Relaxed structures: P4mm BaTiO3(110) on Pm-3m RbGeI3(110)

2 cells of BaTiO3(110) on 1 of RbGeI3(110), with [1-10] along [001]; the film is strained by +3.6% and +2.0% in the plane and −0.2% along its normal. The learned potential PET-MAD placed the film on the substrate, for up to three pairs of terminations. DFT then relaxed up to 6 Å on each side of the interface, with the rest of the substrate held and the rest of the film rigid, and the same atoms of each slab alone.

The interface (14 Ba, 6 Ge, 18 I, 42 O, 6 Rb and 14 Ti atoms), relaxed in r2SCAN+rVV10:
100
Lattice="5.8259 0 0 0 8.2391 0 0 0 57.6" pbc="T T F"
I 2.936 2.89 6.676
I 5.797 0.082 8.128
Ge 2.961 0.575 8.088
Rb 0.007 4.063 8.761
I 2.908 5.958 10.237
I 2.92 1.713 10.618
Rb 0 0 12.464
I 0 4.12 12.464
Ge 2.913 4.12 12.464
I 2.913 2.06 14.524
I 2.913 6.179 14.524
I 0 0 16.584
Ge 2.913 0 16.584
Rb 0 4.12 16.584
I 2.913 2.06 18.644
I 2.913 6.179 18.644
Rb 0 0 20.703
I 0 4.12 20.703
Ge 2.913 4.12 20.703
I 2.913 2.06 22.763
I 2.913 6.179 22.763
I 0 0 24.823
Ge 2.913 0 24.823
Rb 0 4.12 24.823
I 2.91 5.643 26.48
I 2.984 1.651 27.22
I 0.032 4.253 28.873
Ge 2.757 4.381 28.857
Rb 0.191 0.535 29.471
I 3.008 6.803 30.29
O 0.157 2.309 31.795
O 0.12 6.617 31.865
Ba 4.541 4.437 32.797
Ba 4.501 0.292 33.032
O 1.646 4.517 32.997
Ti 1.373 6.415 33.042
O 1.735 0.444 33.081
Ti 1.35 2.299 33.088
O 3.23 2.478 34.274
O 3.246 6.506 34.293
O 0.212 2.414 34.485
O 0.253 6.532 34.503
Ti 4.403 6.361 35.749
Ba 1.577 0.282 35.823
O 4.517 0.451 35.751
Ti 4.374 2.302 35.754
Ba 1.58 4.417 35.799
O 4.556 4.526 35.762
O 3.103 2.437 37.118
O 3.123 6.533 37.116
O 0.204 2.42 37.228
O 0.205 6.541 37.23
Ba 4.463 0.285 38.584
O 1.647 0.434 38.585
Ti 1.459 2.277 38.585
Ba 4.463 4.404 38.584
O 1.647 4.553 38.585
Ti 1.459 6.396 38.585
O 0.221 2.424 39.962
O 3.132 2.424 40.014
O 0.221 6.543 39.962
O 3.132 6.543 40.014
Ba 1.55 0.285 41.389
O 4.56 0.434 41.39
Ti 4.372 2.277 41.39
Ba 1.55 4.404 41.389
O 4.56 4.553 41.39
Ti 4.372 6.396 41.39
O 0.219 2.424 42.819
O 3.134 2.424 42.767
O 0.219 6.543 42.819
O 3.134 6.543 42.767
Ba 4.463 0.285 44.194
O 1.647 0.434 44.195
Ti 1.459 2.277 44.195
Ba 4.463 4.404 44.194
O 1.647 4.553 44.195
Ti 1.459 6.396 44.195
O 0.221 2.424 45.572
O 3.132 2.424 45.623
O 0.221 6.543 45.572
O 3.132 6.543 45.623
Ba 1.579 0.286 46.96
O 4.526 0.433 47.027
Ti 4.382 2.271 47.031
Ba 1.579 4.405 46.96
O 4.526 4.552 47.027
Ti 4.382 6.39 47.031
O 0.22 2.416 48.273
O 0.22 6.535 48.273
O 3.231 2.439 48.492
O 3.231 6.559 48.492
Ti 1.341 2.298 49.694
Ti 1.341 6.417 49.694
O 1.709 0.422 49.752
O 1.709 4.541 49.752
Ba 4.518 0.292 49.9
Ba 4.518 4.411 49.9
O 0.127 2.422 50.926
O 0.127 6.542 50.926

The slab of Pm-3m RbGeI3(110) alone (6 Ge, 18 I and 6 Rb atoms), relaxed in r2SCAN+rVV10:
30
Lattice="5.8259 0 0 0 8.2391 0 0 0 38.4" pbc="T T F"
I 2.936 2.89 7.226
Ge 2.961 0.575 8.638
I 5.797 0.082 8.678
Rb 0.007 4.063 9.311
I 2.908 5.958 10.787
I 2.92 1.713 11.168
Rb 0 0 13.014
I 0 4.12 13.014
Ge 2.913 4.12 13.014
I 2.913 2.06 15.074
I 2.913 6.179 15.074
I 0 0 17.134
Ge 2.913 0 17.134
Rb 0 4.12 17.134
I 2.913 2.06 19.194
I 2.913 6.179 19.194
Rb 0 0 21.253
I 0 4.12 21.253
Ge 2.913 4.12 21.253
I 2.913 2.06 23.313
I 2.913 6.179 23.313
I 0 0 25.373
Ge 2.913 0 25.373
Rb 0 4.12 25.373
I 2.923 5.83 27.233
I 2.921 1.817 27.602
Rb 5.804 8.162 29.097
I 0.056 4.214 29.715
Ge 2.844 4.682 29.74
I 2.864 6.974 31.163

The strained slab of P4mm BaTiO3(110) alone (14 Ba, 42 O and 14 Ti atoms), relaxed in r2SCAN+rVV10:
70
Lattice="5.8259 0 0 0 8.2391 0 0 0 33.6" pbc="T T F"
O 0.173 2.418 7.285
O 0.18 6.536 7.282
Ba 4.579 0.305 8.299
Ba 4.574 4.427 8.297
O 1.745 0.422 8.467
Ti 1.394 2.309 8.513
O 1.748 4.538 8.468
Ti 1.397 6.426 8.514
O 3.29 2.437 9.682
O 3.289 6.557 9.681
O 0.277 2.414 9.937
O 0.276 6.534 9.934
Ba 1.621 0.294 11.236
O 4.57 0.431 11.162
Ti 4.424 2.271 11.161
Ba 1.62 4.413 11.237
O 4.57 4.552 11.161
Ti 4.424 6.391 11.161
O 3.145 2.426 12.528
O 3.145 6.546 12.528
O 0.235 2.422 12.652
O 0.235 6.541 12.652
Ba 4.498 0.286 14.002
O 1.681 0.435 14.003
Ti 1.494 2.279 14.003
Ba 4.498 4.406 14.002
O 1.681 4.555 14.003
Ti 1.494 6.398 14.003
O 0.255 2.425 15.38
O 3.167 2.425 15.431
O 0.255 6.545 15.38
O 3.167 6.545 15.431
Ba 1.585 0.286 16.807
O 4.594 0.435 16.808
Ti 4.407 2.279 16.808
Ba 1.585 4.406 16.807
O 4.594 4.555 16.808
Ti 4.407 6.398 16.808
O 0.254 2.425 18.236
O 3.168 2.425 18.185
O 0.254 6.545 18.236
O 3.168 6.545 18.185
Ba 4.498 0.286 19.612
O 1.681 0.435 19.613
Ti 1.494 2.279 19.613
Ba 4.498 4.406 19.612
O 1.681 4.555 19.613
Ti 1.494 6.398 19.613
O 0.255 2.425 20.99
O 3.167 2.425 21.041
O 0.255 6.545 20.99
O 3.167 6.545 21.041
Ba 1.613 0.287 22.378
O 4.561 0.434 22.445
Ti 4.417 2.272 22.449
Ba 1.613 4.407 22.378
O 4.561 4.554 22.445
Ti 4.417 6.392 22.449
O 0.255 2.417 23.691
O 0.255 6.537 23.691
O 3.266 2.441 23.91
O 3.266 6.56 23.91
Ti 1.376 2.299 25.112
Ti 1.376 6.419 25.112
O 1.744 0.423 25.169
O 1.744 4.543 25.169
Ba 4.552 0.293 25.318
Ba 4.552 4.413 25.318
O 0.162 2.424 26.343
O 0.162 6.543 26.343
